Relaxed structures from a DFT study of CoCp(CO)2 adsorbed on Si(100)-(2×1), with one F on each dimer atom

They can include metastable forms and reference structures, such as a clean host or a free molecule. Learned potentials proposed many of the starting structures, and made any amorphous part.

A slab (C7CoF8H21O2Si56), relaxed in r2SCAN+rVV10 with the first 32 atoms held:
95
Lattice="10.8715 0 0 0 10.8715 0 0 0 31" pbc="T T F"
H 0.805 0.805 5.004
H 6.24 0.804 5
H 1.912 1.912 5.004
H 7.35 1.914 5
H 3.523 3.523 5.004
H 8.957 3.522 5
H 4.63 4.63 5.004
H 10.068 4.632 5
H 0.804 6.24 5
H 6.241 6.241 5.004
H 7.348 7.348 5.004
H 1.914 7.35 5
H 3.522 8.957 5
H 8.959 8.959 5.004
H 4.632 10.068 5
H 10.066 10.066 5.004
Si 0 0 5.927
Si 5.436 0 5.927
Si 2.718 2.718 5.927
Si 8.154 2.718 5.927
Si 0 5.436 5.927
Si 5.436 5.436 5.927
Si 2.718 8.154 5.927
Si 8.154 8.154 5.927
Si 4.077 1.359 7.286
Si 9.513 1.359 7.286
Si 1.359 4.077 7.286
Si 6.795 4.077 7.286
Si 4.077 6.795 7.286
Si 9.513 6.795 7.286
Si 1.359 9.513 7.286
Si 6.795 9.513 7.286
Si 8.135 0.019 8.642
Si 5.455 2.699 8.642
Si 10.852 2.74 8.643
Si 8.176 5.417 8.643
Si 2.697 5.454 8.643
Si 0.019 8.133 8.643
Si 5.418 8.172 8.642
Si 2.737 10.854 8.642
Si 1.362 1.364 9.93
Si 4.075 4.074 9.931
Si 6.8 6.797 9.93
Si 9.51 9.51 9.931
Si 6.798 1.362 10.067
Si 9.52 4.084 10.071
Si 1.351 6.787 10.069
Si 4.077 9.512 10.063
Si 10.87 0.004 11.25
Si 5.441 5.434 11.249
Si 2.713 2.724 11.266
Si 8.16 8.148 11.266
Si 2.714 8.15 11.447
Si 5.437 0 11.453
Si 8.16 2.724 11.455
Si 0 5.436 11.482
Si 9.572 1.31 12.722
Si 4.025 1.411 12.721
Si 6.746 4.136 12.723
Si 4.131 6.739 12.709
Si 6.847 9.46 12.722
Si 1.303 9.566 12.711
Si 1.415 4.019 12.754
Si 9.456 6.851 12.755
Si 2.222 0.489 13.919
Si 0.511 2.196 13.939
Si 4.944 3.215 13.919
Si 3.244 4.929 13.921
Si 7.633 5.947 13.939
Si 5.925 7.657 13.919
Si 10.366 8.679 13.925
Si 8.651 10.38 13.92
O 10.849 5.413 14.995
F 2.606 0.082 15.424
F 5.322 2.835 15.431
F 2.938 5.334 15.448
F 5.517 8.041 15.424
F 8.269 10.761 15.431
F 0.125 2.512 15.464
F 7.949 5.561 15.464
F 10.77 8.372 15.452
C 0.045 5.474 16.154
H 2.041 7.486 17.066
Co 0.155 5.579 17.838
C 1.614 7.008 17.934
C 9.763 4.432 18.062
O 8.918 3.666 18.198
H 2.954 5.233 18.22
H 10.763 8.349 18.435
C 2.106 5.811 18.551
C 0.475 7.472 18.662
C 1.239 5.503 19.615
C 0.224 6.529 19.68
H 1.298 4.639 20.257
H 10.278 6.552 20.383

A slab (C7CoF8H21O2Si56), relaxed in r2SCAN+rVV10 with the first 32 atoms held:
95
Lattice="10.8715 0 0 0 10.8715 0 0 0 31" pbc="T T F"
H 0.805 0.805 5.004
H 6.24 0.804 5
H 1.912 1.912 5.004
H 7.35 1.914 5
H 3.523 3.523 5.004
H 8.957 3.522 5
H 4.63 4.63 5.004
H 10.068 4.632 5
H 0.804 6.24 5
H 6.241 6.241 5.004
H 7.348 7.348 5.004
H 1.914 7.35 5
H 3.522 8.957 5
H 8.959 8.959 5.004
H 4.632 10.068 5
H 10.066 10.066 5.004
Si 0 0 5.927
Si 5.436 0 5.927
Si 2.718 2.718 5.927
Si 8.154 2.718 5.927
Si 0 5.436 5.927
Si 5.436 5.436 5.927
Si 2.718 8.154 5.927
Si 8.154 8.154 5.927
Si 4.077 1.359 7.286
Si 9.513 1.359 7.286
Si 1.359 4.077 7.286
Si 6.795 4.077 7.286
Si 4.077 6.795 7.286
Si 9.513 6.795 7.286
Si 1.359 9.513 7.286
Si 6.795 9.513 7.286
Si 8.135 0.019 8.642
Si 5.454 2.7 8.642
Si 10.852 2.737 8.642
Si 8.173 5.417 8.642
Si 2.698 5.458 8.643
Si 0.022 8.135 8.643
Si 5.415 8.173 8.643
Si 2.736 10.851 8.643
Si 1.356 1.357 9.931
Si 4.079 4.082 9.931
Si 6.792 6.792 9.931
Si 9.517 9.515 9.93
Si 6.794 1.359 10.064
Si 9.514 4.08 10.067
Si 1.366 6.802 10.071
Si 4.068 9.505 10.07
Si 2.715 2.722 11.25
Si 5.43 5.443 11.267
Si 8.156 8.152 11.25
Si 0.005 10.867 11.266
Si 5.431 10.868 11.448
Si 8.153 2.72 11.453
Si 0.004 5.442 11.455
Si 2.717 8.154 11.482
Si 9.563 1.308 12.721
Si 4.02 1.412 12.712
Si 1.417 4.028 12.722
Si 6.742 4.13 12.723
Si 9.461 6.854 12.723
Si 6.847 9.457 12.712
Si 4.133 6.738 12.756
Si 1.3 9.569 12.755
Si 2.209 0.526 13.924
Si 0.495 2.227 13.919
Si 4.938 3.207 13.919
Si 3.228 4.914 13.938
Si 7.66 5.934 13.922
Si 5.959 7.649 13.928
Si 10.348 8.665 13.938
Si 8.642 10.376 13.918
O 2.696 8.133 14.998
F 0.114 2.605 15.431
F 5.322 2.8 15.425
F 8.042 5.552 15.432
F 8.237 10.761 15.424
F 2.607 0.219 15.452
F 2.841 5.23 15.463
F 5.649 8.056 15.453
F 10.663 8.278 15.463
C 2.742 8.184 16.158
H 4.587 10.305 17.134
Co 2.816 8.27 17.845
C 1.682 6.988 18.029
C 4.157 9.806 17.988
O 0.923 6.133 18.138
H 2.314 0.147 18.382
H 5.61 8.144 18.369
C 4.706 8.66 18.647
C 2.95 10.192 18.653
C 3.809 8.301 19.672
C 2.721 9.25 19.675
H 3.901 7.452 20.331
H 1.87 9.222 20.338

A slab (C7CoF8H21O2Si56), relaxed in r2SCAN+rVV10 with the first 32 atoms held:
95
Lattice="10.8715 0 0 0 10.8715 0 0 0 31" pbc="T T F"
H 0.805 0.805 5.004
H 6.24 0.804 5
H 1.912 1.912 5.004
H 7.35 1.914 5
H 3.523 3.523 5.004
H 8.957 3.522 5
H 4.63 4.63 5.004
H 10.068 4.632 5
H 0.804 6.24 5
H 6.241 6.241 5.004
H 7.348 7.348 5.004
H 1.914 7.35 5
H 3.522 8.957 5
H 8.959 8.959 5.004
H 4.632 10.068 5
H 10.066 10.066 5.004
Si 0 0 5.927
Si 5.436 0 5.927
Si 2.718 2.718 5.927
Si 8.154 2.718 5.927
Si 0 5.436 5.927
Si 5.436 5.436 5.927
Si 2.718 8.154 5.927
Si 8.154 8.154 5.927
Si 4.077 1.359 7.286
Si 9.513 1.359 7.286
Si 1.359 4.077 7.286
Si 6.795 4.077 7.286
Si 4.077 6.795 7.286
Si 9.513 6.795 7.286
Si 1.359 9.513 7.286
Si 6.795 9.513 7.286
Si 8.135 0.019 8.642
Si 5.455 2.699 8.642
Si 10.853 2.737 8.642
Si 8.174 5.417 8.642
Si 2.699 5.457 8.643
Si 0.021 8.135 8.644
Si 5.415 8.174 8.643
Si 2.737 10.852 8.644
Si 1.357 1.358 9.933
Si 4.078 4.079 9.93
Si 6.793 6.794 9.93
Si 9.515 9.515 9.932
Si 6.793 1.356 10.065
Si 9.516 4.079 10.066
Si 1.366 6.803 10.07
Si 4.07 9.506 10.07
Si 2.718 2.721 11.255
Si 5.431 5.441 11.26
Si 8.153 8.154 11.255
Si 0.004 10.868 11.265
Si 8.156 2.716 11.449
Si 0.006 5.442 11.454
Si 2.716 8.156 11.48
Si 5.431 10.866 11.454
Si 9.564 1.307 12.722
Si 4.019 1.409 12.72
Si 1.416 4.028 12.725
Si 6.745 4.127 12.713
Si 4.134 6.737 12.745
Si 9.464 6.854 12.721
Si 6.845 9.457 12.723
Si 1.301 9.572 12.752
Si 2.206 0.525 13.933
Si 0.493 2.229 13.923
Si 4.943 3.21 13.914
Si 3.234 4.915 13.93
Si 7.663 5.928 13.913
Si 5.959 7.638 13.925
Si 10.35 8.666 13.936
Si 8.644 10.377 13.924
O 2.71 8.145 15.027
F 0.107 2.623 15.429
F 5.328 2.836 15.428
F 8.035 5.546 15.427
F 8.245 10.762 15.429
F 2.593 0.209 15.457
F 2.881 5.229 15.467
F 5.646 7.995 15.463
F 10.669 8.278 15.459
C 2.731 8.192 16.188
H 4.556 6.178 17.461
Co 2.76 8.274 17.878
C 1.478 9.42 17.898
O 0.623 10.187 17.892
C 4.154 6.818 18.23
H 5.572 8.556 18.202
C 4.702 8.084 18.63
H 2.375 5.667 18.953
C 2.999 6.543 19.02
C 3.858 8.613 19.621
C 2.794 7.666 19.854
H 3.962 9.571 20.105
H 1.977 7.803 20.544

A slab (C7CoF8H21O2Si56), relaxed in r2SCAN+rVV10 with the first 32 atoms held:
95
Lattice="10.8715 0 0 0 10.8715 0 0 0 31" pbc="T T F"
H 0.805 0.805 5.004
H 6.24 0.804 5
H 1.912 1.912 5.004
H 7.35 1.914 5
H 3.523 3.523 5.004
H 8.957 3.522 5
H 4.63 4.63 5.004
H 10.068 4.632 5
H 0.804 6.24 5
H 6.241 6.241 5.004
H 7.348 7.348 5.004
H 1.914 7.35 5
H 3.522 8.957 5
H 8.959 8.959 5.004
H 4.632 10.068 5
H 10.066 10.066 5.004
Si 0 0 5.927
Si 5.436 0 5.927
Si 2.718 2.718 5.927
Si 8.154 2.718 5.927
Si 0 5.436 5.927
Si 5.436 5.436 5.927
Si 2.718 8.154 5.927
Si 8.154 8.154 5.927
Si 4.077 1.359 7.286
Si 9.513 1.359 7.286
Si 1.359 4.077 7.286
Si 6.795 4.077 7.286
Si 4.077 6.795 7.286
Si 9.513 6.795 7.286
Si 1.359 9.513 7.286
Si 6.795 9.513 7.286
Si 8.133 0.02 8.643
Si 5.456 2.696 8.643
Si 10.853 2.737 8.642
Si 8.174 5.417 8.642
Si 2.7 5.454 8.642
Si 0.019 8.135 8.642
Si 5.418 8.175 8.643
Si 2.739 10.853 8.643
Si 1.362 1.362 9.931
Si 4.075 4.072 9.931
Si 6.798 6.798 9.931
Si 9.509 9.511 9.93
Si 6.789 1.352 10.071
Si 9.511 4.075 10.067
Si 1.36 6.795 10.064
Si 4.086 9.521 10.07
Si 10.87 0.002 11.251
Si 2.724 2.712 11.267
Si 5.439 5.433 11.25
Si 8.149 8.159 11.266
Si 2.723 8.158 11.447
Si 5.437 0.001 11.482
Si 8.15 2.713 11.455
Si 0.001 5.435 11.453
Si 9.565 1.301 12.723
Si 1.412 4.025 12.723
Si 6.738 4.127 12.722
Si 4.135 6.742 12.711
Si 9.462 6.847 12.721
Si 1.308 9.569 12.712
Si 4.022 1.417 12.755
Si 6.854 9.458 12.754
Si 2.196 0.506 13.928
Si 0.494 2.22 13.922
Si 4.926 3.241 13.938
Si 3.216 4.948 13.919
Si 7.658 5.928 13.92
Si 5.944 7.63 13.924
Si 10.384 8.65 13.918
Si 8.678 10.362 13.938
O 5.463 0.027 14.991
F 0.113 2.603 15.432
F 2.832 5.354 15.424
F 8.039 5.55 15.431
F 10.789 8.266 15.424
F 2.508 0.1 15.453
F 5.312 2.926 15.463
F 5.543 7.94 15.451
F 8.364 10.748 15.463
C 5.422 10.852 16.152
H 3.519 8.793 17.139
Co 5.356 10.772 17.839
C 6.506 1.169 18.014
C 3.976 9.272 17.99
O 7.275 2.016 18.116
H 5.792 8.006 18.342
H 2.576 0.098 18.41
C 5.184 8.847 18.633
C 3.47 10.426 18.668
C 5.455 9.772 19.66
C 4.394 10.751 19.681
H 4.337 0.724 20.348
H 6.317 9.769 20.308

A slab (C7CoF8H21O2Si56), relaxed in r2SCAN+rVV10 with the first 32 atoms held:
95
Lattice="10.8715 0 0 0 10.8715 0 0 0 31" pbc="T T F"
H 0.805 0.805 5.004
H 6.24 0.804 5
H 1.912 1.912 5.004
H 7.35 1.914 5
H 3.523 3.523 5.004
H 8.957 3.522 5
H 4.63 4.63 5.004
H 10.068 4.632 5
H 0.804 6.24 5
H 6.241 6.241 5.004
H 7.348 7.348 5.004
H 1.914 7.35 5
H 3.522 8.957 5
H 8.959 8.959 5.004
H 4.632 10.068 5
H 10.066 10.066 5.004
Si 0 0 5.927
Si 5.436 0 5.927
Si 2.718 2.718 5.927
Si 8.154 2.718 5.927
Si 0 5.436 5.927
Si 5.436 5.436 5.927
Si 2.718 8.154 5.927
Si 8.154 8.154 5.927
Si 4.077 1.359 7.286
Si 9.513 1.359 7.286
Si 1.359 4.077 7.286
Si 6.795 4.077 7.286
Si 4.077 6.795 7.286
Si 9.513 6.795 7.286
Si 1.359 9.513 7.286
Si 6.795 9.513 7.286
Si 8.134 0.022 8.645
Si 5.457 2.696 8.645
Si 10.867 2.728 8.639
Si 8.158 5.423 8.636
Si 2.698 5.459 8.643
Si 0.019 8.138 8.644
Si 5.42 8.164 8.643
Si 2.736 10.858 8.645
Si 4.079 4.08 9.929
Si 9.514 9.519 9.935
Si 1.377 1.369 9.957
Si 9.505 4.071 10.022
Si 6.782 6.784 9.954
Si 6.791 1.354 10.075
Si 1.363 6.801 10.068
Si 4.079 9.51 10.053
Si 2.737 2.749 11.287
Si 5.421 5.412 11.291
Si 8.143 8.165 11.26
Si 0.012 10.87 11.27
Si 8.177 2.722 11.432
Si 10.834 5.435 11.406
Si 2.733 8.163 11.459
Si 5.42 10.861 11.459
Si 9.56 1.296 12.727
Si 4.023 1.416 12.736
Si 1.342 4.029 12.683
Si 6.779 4.126 12.716
Si 4.145 6.752 12.741
Si 9.462 6.858 12.702
Si 6.844 9.46 12.745
Si 1.318 9.568 12.744
Si 2.212 0.517 13.945
Si 0.483 2.22 13.927
Si 7.683 5.939 13.924
Si 10.375 8.648 13.922
Si 8.668 10.354 13.932
Si 2.762 5.325 14
Si 5.959 7.642 13.954
Si 5.491 2.697 14.072
F 6.554 1.613 14.625
O 3.544 4.255 14.945
F 1.873 6.269 14.935
F 0.085 2.632 15.428
C 4.689 3.688 15.449
F 8.156 5.574 15.417
F 10.699 8.289 15.449
F 2.604 0.152 15.459
F 5.578 8.018 15.468
F 8.367 10.672 15.477
H 7.908 3.058 16.213
H 6.198 1.147 17.022
C 7.256 3.113 17.069
Co 5.298 3.854 17.088
C 6.357 2.097 17.504
C 4.088 4.996 17.507
O 3.287 5.758 17.809
H 7.704 5.135 17.901
C 7.162 4.207 17.972
C 5.702 2.561 18.677
C 6.212 3.858 18.97
H 4.944 2.034 19.234
H 5.888 4.493 19.78

A slab (C7CoF8H21O2Si56), relaxed in r2SCAN+rVV10 with the first 32 atoms held:
95
Lattice="10.8715 0 0 0 10.8715 0 0 0 31" pbc="T T F"
H 0.805 0.805 5.004
H 6.24 0.804 5
H 1.912 1.912 5.004
H 7.35 1.914 5
H 3.523 3.523 5.004
H 8.957 3.522 5
H 4.63 4.63 5.004
H 10.068 4.632 5
H 0.804 6.24 5
H 6.241 6.241 5.004
H 7.348 7.348 5.004
H 1.914 7.35 5
H 3.522 8.957 5
H 8.959 8.959 5.004
H 4.632 10.068 5
H 10.066 10.066 5.004
Si 0 0 5.927
Si 5.436 0 5.927
Si 2.718 2.718 5.927
Si 8.154 2.718 5.927
Si 0 5.436 5.927
Si 5.436 5.436 5.927
Si 2.718 8.154 5.927
Si 8.154 8.154 5.927
Si 4.077 1.359 7.286
Si 9.513 1.359 7.286
Si 1.359 4.077 7.286
Si 6.795 4.077 7.286
Si 4.077 6.795 7.286
Si 9.513 6.795 7.286
Si 1.359 9.513 7.286
Si 6.795 9.513 7.286
Si 8.134 0.022 8.644
Si 5.458 2.696 8.646
Si 10.869 2.727 8.637
Si 8.155 5.423 8.635
Si 2.7 5.458 8.644
Si 0.019 8.139 8.644
Si 5.42 8.163 8.645
Si 2.735 10.856 8.648
Si 4.083 4.081 9.932
Si 9.516 9.522 9.935
Si 1.377 1.37 9.959
Si 9.502 4.069 10.012
Si 6.78 6.783 9.958
Si 6.792 1.355 10.076
Si 1.363 6.801 10.066
Si 4.079 9.507 10.056
Si 0.009 0.002 11.275
Si 2.739 2.751 11.289
Si 5.428 5.405 11.302
Si 8.143 8.168 11.255
Si 8.185 2.72 11.431
Si 10.821 5.439 11.392
Si 2.734 8.155 11.464
Si 5.418 10.863 11.457
Si 9.557 1.295 12.741
Si 4.026 1.418 12.739
Si 1.317 4.027 12.664
Si 6.798 4.121 12.723
Si 9.457 6.859 12.697
Si 6.841 9.459 12.739
Si 1.319 9.566 12.741
Si 4.14 6.736 12.754
Si 2.213 0.516 13.94
Si 0.487 2.22 13.929
Si 7.688 5.941 13.937
Si 5.96 7.64 13.948
Si 10.374 8.648 13.916
Si 8.661 10.349 13.937
Si 2.721 5.315 13.992
Si 5.488 2.712 14.067
F 6.513 1.651 14.712
O 3.45 4.199 14.939
F 1.859 6.27 14.949
F 0.142 2.643 15.438
C 4.69 3.783 15.373
F 8.183 5.629 15.432
F 10.703 8.286 15.443
F 2.595 0.15 15.456
F 5.584 8.048 15.461
F 8.359 10.643 15.482
H 3.814 6.61 16.707
C 6.87 3.424 16.833
O 7.909 2.947 16.91
Co 5.343 4.254 16.937
C 4.258 5.938 17.425
H 2.667 4.394 17.709
H 6.285 6.817 17.74
C 3.645 4.771 17.969
C 5.561 6.054 17.977
C 4.567 4.164 18.864
C 5.748 4.96 18.867
H 4.413 3.251 19.416
H 6.655 4.739 19.41
